Relaxed structures from a DFT study of randomly placed interstitial H atoms in NiSi (Pnma); 6.2 per 100 lattice sites

They can include metastable forms, forms that only their symmetry keeps from distorting, and reference structures, such as a clean host or a free molecule. Many lattices were held, and may come from another functional. Learned potentials proposed many of the starting structures, and made any amorphous part.

A periodic cell (12 H, 96 Ni and 96 Si atoms), relaxed in PBEsol with the lattice free:
204
Lattice="0.0124 6.735 -11.107 -10.2814 -6.7287 -5.5386 -10.2938 6.7287 5.5611" pbc="T T T"
Ni -10.317 -0.843 -14.916
Si -11.933 0.84 -14.358
Si -13.745 2.524 -13.385
Si -8.612 2.528 -13.419
Ni -10.226 0.849 -12.857
Ni -10.226 4.2 -12.858
Ni -15.351 4.197 -12.828
Ni -5.099 4.209 -12.841
Ni -7.626 0.853 -12.152
Ni -7.634 4.222 -12.176
Ni -12.788 0.838 -12.14
Ni -12.793 4.211 -12.137
Si -11.184 -0.835 -11.589
Si -11.194 2.525 -11.598
Si -16.325 5.862 -11.59
Si -11.196 5.883 -11.593
Si -6.049 5.9 -11.568
Si -6.11 2.561 -11.5
Si -9.325 0.838 -10.724
Si -9.323 4.221 -10.733
Si -9.324 -2.496 -10.606
Si -14.476 0.843 -10.642
Si -14.489 4.217 -10.63
Si -4.214 4.202 -10.629
Ni -12.875 -0.856 -10.064
Ni -12.869 2.533 -10.055
Ni -18.042 5.889 -10.064
Ni -12.891 5.9 -10.066
Ni -7.752 5.898 -10.063
Ni -2.607 5.865 -10.06
Ni -7.738 -0.825 -10.047
Ni -7.798 2.54 -10.042
Ni -10.302 -0.829 -9.36
Ni -15.433 2.521 -9.374
Ni -10.307 2.524 -9.375
Ni -5.216 2.531 -9.369
Ni -15.477 5.892 -9.363
Ni -10.308 5.874 -9.366
Ni -5.182 5.872 -9.364
Ni -10.302 -4.197 -9.338
H -10.082 0.823 -8.91
H -10.105 4.22 -8.937
Si -11.9 -2.529 -8.783
Si -12.025 0.836 -8.784
Si -6.829 0.869 -8.787
Si -17.085 4.229 -8.81
Si -12.049 4.242 -8.774
Si -6.799 4.222 -8.798
Si -1.622 4.206 -8.803
Si -11.901 7.563 -8.831
Si -6.767 7.564 -8.791
Si -17.064 7.547 -8.734
Si -13.669 -0.87 -7.875
Si -13.677 2.527 -7.851
Si -3.511 2.535 -7.941
Si -13.793 5.906 -7.852
Si -3.482 5.889 -7.854
Si -13.642 9.265 -7.918
Si -8.597 -0.857 -7.82
Si -8.596 2.527 -7.804
Si -18.922 5.891 -7.836
Si -8.598 5.925 -7.836
Si -8.628 9.252 -7.833
H -15.614 2.547 -7.726
H -15.56 9.272 -7.721
Ni -10.222 -2.508 -7.267
Ni -15.397 0.842 -7.258
Ni -10.265 0.847 -7.262
Ni -5.102 0.854 -7.275
Ni -15.39 4.2 -7.269
Ni -10.265 4.192 -7.287
Ni -5.081 4.201 -7.29
Ni -15.37 7.58 -7.271
Ni -10.235 7.563 -7.282
Ni -5.073 7.57 -7.29
Ni -10.228 10.946 -7.295
Ni -12.822 -2.512 -6.569
Ni -7.649 -2.511 -6.556
Ni -12.837 0.829 -6.578
Ni -7.664 0.836 -6.571
Ni -17.946 4.209 -6.579
Ni -12.828 4.225 -6.577
Ni -7.632 4.223 -6.607
Ni -2.514 4.206 -6.596
Ni -12.832 7.585 -6.606
Ni -7.649 7.584 -6.579
Ni -12.815 10.911 -6.59
Ni -7.651 10.922 -6.576
H -2.704 2.538 -6.15
Si -11.229 -4.168 -6.018
Si -11.208 -0.845 -5.997
Si -11.235 2.524 -6.014
Si -6.048 2.534 -6.018
Si -16.363 5.872 -6.023
Si -11.184 5.88 -6.036
Si -6.049 5.898 -6.043
Si -11.16 9.274 -6.041
Si -6.043 9.251 -6.04
Si -11.233 12.584 -6.03
Si -6.092 -0.83 -5.916
Si -16.382 2.535 -5.905
Si -9.327 4.211 -5.162
Si -9.511 -5.887 -5.091
Si -9.364 -2.518 -5.053
Si -9.382 0.838 -5.067
Si -4.229 4.22 -5.075
Si -14.63 7.596 -5.105
Si -9.35 7.58 -5.077
Si -9.363 10.939 -5.078
Si -14.491 -2.496 -5.018
Si -14.516 0.84 -5.035
Si -4.247 0.825 -5.041
Si -14.507 4.193 -5.049
H -12.712 7.587 -4.942
Ni -12.908 -4.203 -4.495
Ni -7.74 -4.209 -4.509
Ni -12.902 -0.83 -4.489
Ni -7.798 -0.814 -4.482
Ni -18.075 2.517 -4.46
Ni -12.911 2.508 -4.488
Ni -7.769 2.512 -4.535
Ni -2.574 2.521 -4.488
Ni -12.876 5.892 -4.498
Ni -7.751 5.873 -4.517
Ni -12.877 9.26 -4.518
Ni -7.745 9.271 -4.521
Ni -10.333 -4.201 -3.812
Ni -15.482 -0.831 -3.768
Ni -10.345 -0.837 -3.8
Ni -5.192 -0.849 -3.778
Ni -15.483 2.52 -3.769
Ni -10.358 2.533 -3.833
Ni -5.179 2.537 -3.815
Ni -15.445 5.906 -3.821
Ni -10.318 5.901 -3.812
Ni -5.166 5.903 -3.829
Ni -10.312 9.257 -3.815
H -10.146 4.229 -3.373
Si -6.818 -2.497 -3.275
Si -6.822 4.174 -3.271
Si -6.819 7.577 -3.302
Si -11.945 -2.522 -3.247
Si -17.101 0.832 -3.216
Si -11.943 0.836 -3.222
Si -1.788 0.833 -3.184
Si -6.784 0.853 -3.242
Si -17.092 4.197 -3.241
Si -12.059 4.173 -3.203
Si -11.877 7.607 -3.163
Si -8.652 2.489 -2.376
Si -3.503 -0.862 -2.262
Si -13.771 -0.843 -2.273
Si -8.65 -0.834 -2.292
Si -3.513 2.543 -2.269
Si -13.664 5.923 -2.311
Si -8.595 5.908 -2.299
Si -8.603 9.266 -2.319
Si -13.799 2.499 -2.246
Si -18.908 2.559 -2.241
H -15.598 5.907 -2.158
H -5.324 5.872 -2.173
Ni -15.399 0.827 -1.713
Ni -10.236 0.847 -1.722
Ni -5.101 0.841 -1.716
Ni -15.385 4.235 -1.716
Ni -10.26 4.214 -1.708
Ni -5.129 4.21 -1.717
Ni -10.194 7.573 -1.715
Ni -10.227 10.929 -1.72
Ni -7.623 7.58 -1.057
Ni -18.006 0.838 -1.031
Ni -12.806 0.833 -1.017
Ni -7.673 0.837 -1.027
Ni -2.538 0.841 -1.014
Ni -12.819 4.22 -1.021
Ni -7.687 4.201 -1.043
Ni -12.83 7.588 -1.013
H -7.854 2.528 -0.588
Si -16.336 2.538 -0.494
Si -11.199 2.517 -0.461
Si -11.209 5.908 -0.45
Si -5.928 2.512 -0.411
Si -6.102 5.877 -0.363
Si -11.062 9.254 -0.42
Si -9.301 7.547 0.418
Si -14.519 0.827 0.473
Si -9.382 0.825 0.498
Si -4.207 0.813 0.521
Si -14.505 4.228 0.497
Si -9.385 4.214 0.508
H -17.872 0.843 0.619
Ni -12.904 2.521 1.025
Ni -7.731 2.517 1.069
Ni -12.904 5.903 1.063
Ni -7.79 5.863 1.081
Ni -15.461 2.524 1.72
Ni -10.321 2.521 1.744
Ni -5.181 2.522 1.758
Ni -10.332 5.901 1.756
H -10.151 7.573 2.176
Si -11.924 4.217 2.287
Si -6.786 4.197 2.334
Si -8.627 5.848 3.29
Ni -10.29 7.57 3.84

A periodic cell (12 H, 96 Ni and 96 Si atoms), relaxed in PBEsol with the lattice free:
204
Lattice="0.0008 -0.0003 -11.1021 -10.2904 -10.0922 0.0004 -10.2938 10.0956 0.0009" pbc="T T T"
Si -4.158 -2.557 -10.714
Si -14.653 0.846 -10.671
Si -9.371 0.871 -10.713
Si -9.359 4.183 -10.732
Si -14.52 -5.887 -10.591
Si -9.326 -5.85 -10.604
Si -9.385 -2.554 -10.601
Si -14.503 -2.486 -10.624
Si -19.627 0.811 -10.613
Si -4.212 0.839 -10.569
Si -14.515 4.2 -10.634
Si -9.398 7.596 -10.634
H -12.686 0.836 -10.516
Ni -7.746 -7.569 -10.079
Ni -12.948 -4.188 -10.053
Ni -7.739 -4.181 -10.054
Ni -18.056 -0.867 -10.067
Ni -2.618 -0.858 -10.075
Ni -7.777 2.536 -10.062
Ni -12.901 5.876 -10.058
Ni -7.739 5.888 -10.074
Ni -12.851 -7.558 -10.039
Ni -12.889 -0.826 -10.034
Ni -7.74 -0.842 -10.042
Ni -12.899 2.514 -10.044
Ni -10.283 -7.562 -9.367
Ni -15.51 -4.188 -9.376
Ni -5.169 -4.202 -9.37
Ni -15.473 -0.839 -9.368
Ni -10.322 -0.83 -9.372
Ni -15.481 2.525 -9.377
Ni -10.337 2.528 -9.371
Ni -5.191 2.526 -9.357
Ni -10.357 5.882 -9.411
Ni -10.346 9.253 -9.366
Ni -10.329 -4.216 -9.327
Ni -5.178 -0.859 -9.347
H -4.97 -2.536 -8.925
H -10.111 0.82 -8.915
H -10.151 4.229 -8.934
Si -6.77 -5.869 -8.824
Si -11.953 -5.849 -8.795
Si -17.081 -2.51 -8.797
Si -11.935 -2.523 -8.792
Si -17.075 0.815 -8.827
Si -1.643 0.811 -8.826
Si -6.81 0.854 -8.801
Si -6.798 4.207 -8.799
Si -11.954 7.568 -8.803
Si -6.914 -2.527 -8.738
Si -12.086 4.2 -8.749
Si -12.052 0.848 -8.649
Si -8.488 -7.576 -7.891
Si -13.825 -4.202 -7.917
Si -18.941 -0.838 -7.857
Si -3.484 2.53 -7.854
Si -8.666 5.931 -7.934
Si -8.638 -4.226 -7.821
Si -13.814 -0.85 -7.813
Si -8.645 -0.85 -7.802
Si -3.461 -0.817 -7.838
Si -13.847 2.513 -7.799
Si -8.607 2.534 -7.823
Si -13.787 5.888 -7.805
H -10.437 -7.572 -7.707
Ni -10.237 -9.248 -7.281
Ni -10.25 -5.898 -7.265
Ni -15.395 -2.521 -7.273
Ni -10.25 -2.522 -7.275
Ni -5.118 -2.512 -7.262
Ni -15.413 0.828 -7.277
Ni -5.096 0.843 -7.325
Ni -15.398 4.215 -7.282
Ni -10.277 4.202 -7.275
Ni -5.1 4.206 -7.282
Ni -10.252 7.571 -7.296
Ni -10.259 0.861 -7.25
Ni -12.817 -5.894 -6.58
Ni -7.665 -5.9 -6.593
Ni -17.971 -2.507 -6.59
Ni -12.828 -2.531 -6.583
Ni -7.669 -2.53 -6.562
Ni -17.971 0.832 -6.598
Ni -7.69 0.842 -6.591
Ni -2.48 0.863 -6.617
Ni -12.833 4.194 -6.567
Ni -7.687 4.235 -6.596
Ni -12.826 7.585 -6.595
Ni -12.841 0.841 -6.533
H -7.877 5.902 -6.173
H -13.018 -4.206 -6.143
Si -6.086 2.517 -6.059
Si -16.207 -4.203 -5.98
Si -11.079 -4.206 -5.982
Si -6.064 -4.214 -6.023
Si -16.369 -0.839 -6.014
Si -11.228 -0.849 -6.021
Si -6.069 -0.816 -6.039
Si -0.92 -0.841 -6.032
Si -16.359 2.519 -6.027
Si -11.236 2.532 -5.991
Si -11.229 5.902 -6.04
Si -11.221 -7.573 -5.92
Si -4.2 0.828 -5.193
Si -14.522 -5.925 -5.051
Si -9.358 -2.495 -5.056
Si -4.209 -2.519 -5.064
Si -19.647 0.848 -5.064
Si -14.547 0.842 -5.055
Si -9.377 0.854 -5.059
Si -14.532 4.211 -5.059
Si -9.394 4.184 -5.058
Si -9.402 7.602 -5.07
Si -9.33 -5.928 -5.05
Si -14.513 -2.484 -5.031
Ni -7.748 -7.583 -4.504
Ni -12.862 -4.219 -4.478
Ni -7.756 -4.205 -4.521
Ni -18.067 -0.852 -4.509
Ni -12.925 -0.828 -4.507
Ni -7.758 -0.827 -4.531
Ni -2.618 -0.821 -4.52
Ni -12.941 2.527 -4.502
Ni -7.764 2.537 -4.518
Ni -2.655 2.498 -4.508
Ni -12.921 5.891 -4.523
Ni -7.728 5.897 -4.524
Ni -10.371 5.891 -3.86
Ni -10.323 -7.579 -3.78
Ni -15.45 -4.208 -3.803
Ni -10.294 -4.216 -3.811
Ni -5.191 -4.193 -3.817
Ni -15.499 -0.83 -3.8
Ni -10.383 -0.832 -3.834
Ni -5.173 -0.827 -3.827
Ni -15.494 2.523 -3.813
Ni -10.356 2.522 -3.804
Ni -5.225 2.491 -3.843
Ni -10.347 9.277 -3.815
H -4.978 0.82 -3.367
Si -6.77 -5.902 -3.273
Si -17.078 -2.518 -3.256
Si -11.962 -2.493 -3.254
Si -6.779 -2.496 -3.284
Si -17.099 0.833 -3.255
Si -11.968 0.854 -3.261
Si -11.969 4.21 -3.269
Si -6.78 4.209 -3.27
Si -11.938 7.576 -3.284
Si -11.946 -5.933 -3.247
Si -6.926 0.846 -3.229
Si -1.656 0.84 -3.236
Si -8.695 -0.857 -2.389
Si -3.524 2.542 -2.361
Si -8.681 5.898 -2.41
Si -8.615 -7.574 -2.288
Si -13.765 -4.199 -2.283
Si -8.499 -4.21 -2.342
Si -3.461 -0.864 -2.3
Si -18.944 -0.833 -2.302
Si -13.799 -0.846 -2.299
Si -13.809 2.54 -2.302
Si -8.662 2.545 -2.306
Si -13.785 5.89 -2.315
H -10.449 -4.207 -2.15
Ni -5.099 -2.512 -1.758
Ni -10.265 0.843 -1.754
Ni -10.253 4.223 -1.779
Ni -10.245 7.57 -1.751
Ni -10.244 -9.25 -1.726
Ni -10.243 -5.887 -1.717
Ni -15.387 -2.524 -1.742
Ni -10.25 -2.537 -1.728
Ni -15.403 0.838 -1.749
Ni -5.128 0.836 -1.704
Ni -15.389 4.227 -1.736
Ni -5.094 4.198 -1.734
Ni -17.982 -2.53 -1.057
Ni -7.691 -2.513 -1.051
Ni -12.857 0.847 -1.055
Ni -7.658 0.85 -1.052
Ni -7.643 4.213 -1.079
Ni -12.774 7.557 -1.074
Ni -12.817 -5.881 -1.026
Ni -7.668 -5.874 -1.043
Ni -12.807 -2.512 -1.03
Ni -17.959 0.831 -1.042
Ni -2.544 0.844 -1.037
Ni -12.826 4.208 -1.049
H -7.873 -0.847 -0.61
H -2.717 2.518 -0.597
H -7.869 5.894 -0.633
Si -16.222 -4.198 -0.458
Si -6.06 -4.19 -0.484
Si -16.379 -0.863 -0.497
Si -11.196 -0.85 -0.491
Si -0.922 -0.839 -0.488
Si -16.375 2.547 -0.512
Si -6.056 2.535 -0.452
Si -11.221 2.552 -0.518
Si -11.215 5.882 -0.503
Si -11.067 -7.574 -0.434
Si -11.241 -4.209 -0.372
Si -5.94 -0.864 -0.424

A periodic cell (12 H, 96 Ni and 96 Si atoms), relaxed in PBEsol with the lattice free:
204
Lattice="5.117 0.0035 -11.0825 10.2459 6.7643 5.5445 5.1253 -13.5393 0.0078" pbc="T T T"
Si 5.906 -2.523 -10.654
Ni 7.664 -7.609 -10.011
Ni 7.645 -4.231 -10.048
Ni 7.649 -0.857 -10.044
Ni 10.19 -11.012 -9.331
Ni 10.212 -7.623 -9.336
Ni 10.193 -4.241 -9.335
Ni 5.075 -0.847 -9.344
Si 8.595 -9.313 -8.764
Si 8.613 -5.917 -8.774
Si 8.607 0.843 -8.808
Si 13.741 -9.302 -8.691
Si 8.644 -2.547 -8.693
Si 11.883 -10.982 -7.821
Si 6.774 -7.603 -7.798
Si 11.894 -7.619 -7.809
Si 6.778 -4.218 -7.831
Si 11.897 -4.246 -7.815
Si 6.771 -0.87 -7.835
Si 11.887 -0.851 -7.791
Ni 10.292 -9.295 -7.266
Ni 15.45 -9.289 -7.281
Ni 10.302 -5.924 -7.264
Ni 15.415 -5.926 -7.273
Ni 5.156 -2.554 -7.277
Ni 5.158 0.844 -7.295
Ni 10.282 0.851 -7.278
Ni 10.334 -2.567 -7.244
Ni 7.736 -9.297 -6.571
Ni 12.845 -9.31 -6.552
Ni 7.742 -5.907 -6.579
Ni 12.854 -5.929 -6.575
Ni 7.745 -2.538 -6.556
Ni 12.864 -2.543 -6.557
Ni 7.705 0.847 -6.61
Ni 12.852 0.844 -6.569
Ni 12.88 4.237 -6.616
Si 9.366 -0.868 -6.056
Si 9.336 2.567 -6.062
Si 9.322 -10.973 -6.048
Si 9.336 -7.603 -6.017
Si 14.435 -7.615 -6.034
Si 9.341 -4.243 -6.001
Si 14.442 -4.247 -6.016
Si 4.33 -0.874 -6.021
Si 14.436 2.524 -6.047
Si 14.427 -0.851 -5.903
Si 14.395 5.948 -5.942
Si 11.185 4.233 -5.166
Si 6.05 -9.293 -5.072
Si 11.148 -9.292 -5.051
Si 16.26 -5.924 -5.064
Si 5.924 0.888 -5.11
Si 11.147 0.857 -5.083
Si 6.065 -5.944 -5.047
Si 11.167 -5.92 -5.049
Si 11.173 -2.562 -5.04
Si 16.256 -2.555 -5.015
Si 6.08 -2.543 -5.029
H 7.859 0.841 -4.959
Si 16.266 0.864 -5.025
Ni 7.648 -10.996 -4.518
Ni 7.648 -7.609 -4.503
Ni 12.754 -7.616 -4.487
Ni 17.838 -7.624 -4.49
Ni 7.643 -4.247 -4.491
Ni 12.759 -4.243 -4.493
Ni 17.837 -4.233 -4.461
Ni 2.553 -0.86 -4.507
Ni 7.675 -0.832 -4.512
Ni 12.732 -0.839 -4.482
Ni 7.642 2.541 -4.494
Ni 12.747 2.548 -4.529
Ni 10.212 -10.986 -3.804
Ni 5.089 -7.624 -3.813
Ni 10.204 -7.599 -3.797
Ni 15.282 -7.627 -3.828
Ni 15.311 -4.253 -3.794
Ni 5.103 -4.236 -3.786
Ni 10.199 -4.231 -3.789
Ni 5.077 -0.837 -3.835
Ni 10.225 -0.837 -3.822
Ni 15.333 -0.841 -3.774
Ni 10.164 2.542 -3.835
Ni 15.328 2.566 -3.816
H 10.355 4.225 -3.379
Si 8.627 -9.285 -3.279
Si 8.593 -2.561 -3.27
Si 13.741 -2.563 -3.263
Si 3.515 0.86 -3.279
Si 13.748 0.878 -3.274
Si 13.701 4.228 -3.252
Si 13.567 -9.298 -3.188
Si 8.609 -5.925 -3.24
Si 13.708 -5.926 -3.238
Si 18.83 -5.932 -3.249
Si 3.518 -2.555 -3.25
Si 8.61 0.871 -3.159
Si 16.972 -7.586 -2.358
Si 6.753 -0.848 -2.378
Si 11.87 2.503 -2.381
Si 6.902 -11.007 -2.34
Si 6.775 -7.608 -2.3
Si 6.785 -4.242 -2.264
Si 11.895 -4.225 -2.278
Si 16.998 -4.228 -2.261
Si 12.027 -0.852 -2.316
Si 1.775 -0.832 -2.335
Si 11.865 -7.59 -2.248
H 10.092 -0.858 -2.184
Si 6.737 2.523 -2.249
Ni 5.143 -9.307 -1.727
Ni 10.282 -9.307 -1.722
Ni 5.183 -5.933 -1.726
Ni 10.297 -5.901 -1.721
Ni 15.409 -5.93 -1.729
Ni 5.182 -2.539 -1.721
Ni 10.279 -2.53 -1.717
Ni 15.422 -2.54 -1.732
Ni 5.179 0.83 -1.734
Ni 10.306 0.835 -1.686
Ni 15.42 0.86 -1.731
Ni 10.259 4.219 -1.712
Ni 7.701 -9.31 -1.058
Ni 2.583 -2.538 -1.058
Ni 12.842 -9.312 -1.009
Ni 7.741 -5.934 -1.027
Ni 12.854 -5.913 -1.021
Ni 17.977 -5.927 -1.03
Ni 7.725 -2.522 -1.033
Ni 12.86 -2.536 -1.038
Ni 2.606 0.848 -1.042
Ni 7.722 0.824 -1.005
Ni 12.853 0.853 -1.038
Ni 12.815 4.224 -1.05
H 7.472 -0.857 -0.565
H 12.663 2.53 -0.595
H 12.646 5.943 -0.609
Si 9.355 -11.021 -0.486
Si 9.352 -7.592 -0.491
Si 14.443 -7.604 -0.479
Si 4.234 -4.257 -0.49
Si 9.323 -4.231 -0.473
Si 14.451 -4.225 -0.498
Si 4.246 -0.833 -0.476
Si 14.485 -0.844 -0.498
Si 9.318 2.529 -0.453
Si 4.321 -7.588 -0.434
Si 14.596 2.531 -0.427
Si 9.414 -0.865 -0.337
Si 6.05 -12.699 0.498
Si 5.926 -9.343 0.466
Si 11.137 -9.305 0.492
Si 6.07 -5.918 0.511
Si 11.161 -5.918 0.496
Si 16.276 -5.895 0.476
Si 6.011 -2.57 0.505
Si 11.189 -2.57 0.493
Si 11.167 0.841 0.527
Si 6.002 0.858 0.523
Si 11.119 4.217 0.52
H 7.862 -9.309 0.594
H 2.721 -2.539 0.603
Ni 7.649 -11.001 1.047
Ni 7.651 -7.633 1.048
Ni 12.755 -7.628 1.033
Ni 7.636 -4.235 1.042
Ni 12.77 -4.23 1.041
Ni 12.784 -0.832 0.993
Ni 7.61 2.523 1.028
Ni 7.64 -0.858 1.095
Ni 12.795 2.538 1.06
Ni 10.194 -7.614 1.735
Ni 15.355 -7.587 1.72
Ni 10.196 -4.228 1.741
Ni 15.348 -4.223 1.725
Ni 10.193 2.52 1.749
Ni 5.059 2.555 1.741
Ni 5.085 -0.863 1.751
Ni 10.212 -0.872 1.761
Si 13.723 -2.53 2.246
Si 8.574 4.207 2.243
Si 8.608 -5.926 2.292
Si 13.679 -5.927 2.259
Si 8.576 -2.586 2.315
Si 13.767 0.844 2.28
Si 8.571 0.872 2.303
Si 12.012 -0.845 3.12
Si 11.903 -7.61 3.236
Si 11.887 -4.233 3.255
Si 6.763 2.529 3.251
Si 11.88 2.526 3.26
H 15.213 -4.223 3.385
H 10.067 -0.86 3.422
H 10.083 5.908 3.363
Ni 15.397 -5.92 3.818
Ni 10.291 -2.545 3.835
Ni 10.291 0.82 3.822
Ni 10.275 4.237 3.783
Ni 12.845 -5.927 4.506
Ni 12.834 -2.531 4.503
Ni 12.843 0.835 4.502
H 12.605 -0.867 4.989
Si 14.382 -4.252 5.156
